Relaxed structures from a DFT study of interstitial O in amorphous Ga-Zn oxide (Ga:Zn = 2:1)

They can include metastable forms and reference structures, such as a clean host or a free molecule. Learned potentials proposed many of the starting structures, and made any amorphous part.

A periodic cell (Ga48O97Zn24, charge -2), relaxed in HSE06:
169
Lattice="12.6909 0 0 0 12.6909 0 0 0 12.6909" pbc="T T T"
Ga 10.503 1.95 0.091
O 3.606 2.198 0.083
O 5.901 4.607 0.055
Ga 10.254 11.478 0.127
O 11.441 0.298 0.155
O 3.371 6.248 0.215
O 5.44 9.31 0.309
O 8.228 9.853 0.302
Ga 1.854 2.505 0.44
Ga 7.582 0.825 0.57
Ga 7.436 5.387 0.65
O 7.328 7.221 0.608
Zn 1.142 10.478 0.618
Ga 8.905 8.179 0.708
Ga 5.215 2.98 0.811
O 1.299 4.24 0.827
O 2.679 9.179 1.023
O 3.645 11.994 0.993
O 8.96 1.883 1.076
Ga 4.201 10.276 1.238
O 12.37 8.874 1.354
O 11.386 2.691 1.545
O 11.652 5.801 1.49
O 1.429 1.278 1.791
Ga 12.405 4.146 1.837
O 10.018 10.767 1.832
Ga 0.32 7.158 1.856
Zn 5.989 8.107 1.86
O 7.103 12.329 1.917
Ga 3.435 5.755 1.953
Ga 8.088 10.748 2.123
O 4.083 4.072 2.25
O 6.372 2.535 2.268
O 0.584 11.458 2.28
Ga 2.842 0.206 2.424
O 7.977 5.191 2.37
O 9.674 7.978 2.353
Ga 12.575 0.504 2.553
O 1.945 6.682 2.6
Ga 11.123 9.074 2.722
Zn 9.813 2.061 2.827
O 4.694 6.961 2.78
O 7.161 9.288 2.839
O 4.119 1.328 3.013
Zn 3.093 8.358 2.997
O 4.411 9.848 3.002
O 10.803 0.413 3.055
Zn 5.982 0.722 3.241
Ga 7.204 3.797 3.298
O 12.577 4.131 3.605
Zn 8.937 6.521 3.555
O 12.11 7.529 3.625
Ga 3.9 3.018 3.781
O 2.569 11.885 3.949
Ga 1.004 10.753 4.006
O 8.588 11.012 4.028
O 8.55 2.773 4.06
O 11.569 10.272 4.109
Ga 10.288 11.671 4.063
O 1.696 9.056 4.177
O 0.434 1.002 4.319
O 2.274 3.254 4.547
O 10.05 5.32 4.541
Zn 5.307 6.232 4.484
Zn 11.876 5.665 4.608
Ga 7.752 9.435 4.574
Zn 4.198 10.952 4.591
Ga 0.353 2.774 4.717
O 6.707 4.897 4.697
O 5.242 2.813 5.019
Ga 0.662 7.826 5.028
O 8.398 7.792 5.011
O 5.585 12.409 4.991
O 10.962 2.581 5.344
Ga 9.537 3.767 5.286
O 3.681 5.467 5.364
Zn 1.755 0.261 5.601
O 0.854 6.106 5.55
Ga 2.075 4.672 5.825
O 0.857 11.152 5.874
O 10.465 12.189 5.873
O 6.611 9.883 5.974
Zn 4.845 1.306 6.157
Ga 6.526 3.754 6.206
O 5.397 7.239 6.176
O 3.737 9.896 6.184
Zn 11.719 10.264 6.24
O 0.61 3.567 6.366
Ga 10.862 1.19 6.476
Ga 6.385 11.656 6.492
O 12.676 8.578 6.604
O 9.639 9.673 6.625
O 3.133 0.809 6.729
O 8.445 4.041 6.731
Ga 9.091 7.929 6.71
Ga 5.17 8.928 6.708
Ga 4.292 5.941 7.045
O 7.981 12.337 7.006
O 6.488 2.084 7.116
O 10.452 6.734 7.082
Zn 2.015 10.094 7.091
O 12.557 1.023 7.262
Ga 9.488 11.326 7.44
O 5.686 4.792 7.532
O 2.696 4.677 7.721
O 9.726 1.393 7.947
Ga 0.556 2.685 7.941
Zn 9.077 5.412 7.899
O 5.296 11.758 7.931
Ga 7.868 1.294 7.962
Ga 11.844 7.612 7.957
O 8.063 7.227 8.125
O 11.425 11.065 8.076
O 3.35 7.071 8.207
Ga 12.626 12.362 8.51
Zn 2.994 0.599 8.617
O 5.393 8.812 8.589
O 11.79 3.35 8.78
Ga 1.978 6.015 8.822
O 0.209 6.354 8.762
O 1.964 9.259 8.817
O 1.62 11.834 8.884
O 1.87 2.135 9.039
Ga 6.661 7.629 9.244
Ga 6.084 4.452 9.298
Ga 3.632 8.606 9.349
O 9.086 11.123 9.278
O 11.006 8.377 9.43
Zn 10.784 1.902 9.533
Zn 3.028 3.515 9.531
Zn 11.736 5.03 9.601
O 7.329 0.853 9.67
O 7.67 3.67 9.654
Ga 5.067 11.465 9.681
O 9.778 5.517 9.755
Zn 10.763 10.269 9.788
O 11.859 0.34 10.037
O 4.833 3.368 10.032
O 5.922 6.135 10.045
O 4.258 0.397 10.223
Zn 9.436 7.511 10.174
O 3.779 10.344 10.328
Ga 1.908 10.571 10.269
Ga 8.048 12.054 10.418
Zn 5.782 1.754 10.526
O 2.099 5.067 10.45
O 7.633 8.377 10.621
Ga 8.999 4.114 10.754
O 6.508 11.072 10.81
O 3.608 7.658 10.893
O 10.034 2.63 11.152
O 11.968 5.028 11.532
O 1.188 9.378 11.538
Ga 0.177 0.458 11.559
Zn 4.719 6.031 11.578
O 11.11 10.386 11.662
O 0.702 2.147 11.81
Ga 6.819 9.541 11.82
O 1.585 11.969 11.754
Zn 3.437 0.312 11.993
Ga 1.079 5.295 11.956
Zn 12.041 8.681 12.003
O 8.74 12.419 12.106
O 10.218 7.559 12.168
Ga 2.474 7.963 12.287
O 6.194 1.64 12.427
O 9.036 4.967 12.413
Ga 10.71 5.817 12.583
O 0.834 7.026 12.59
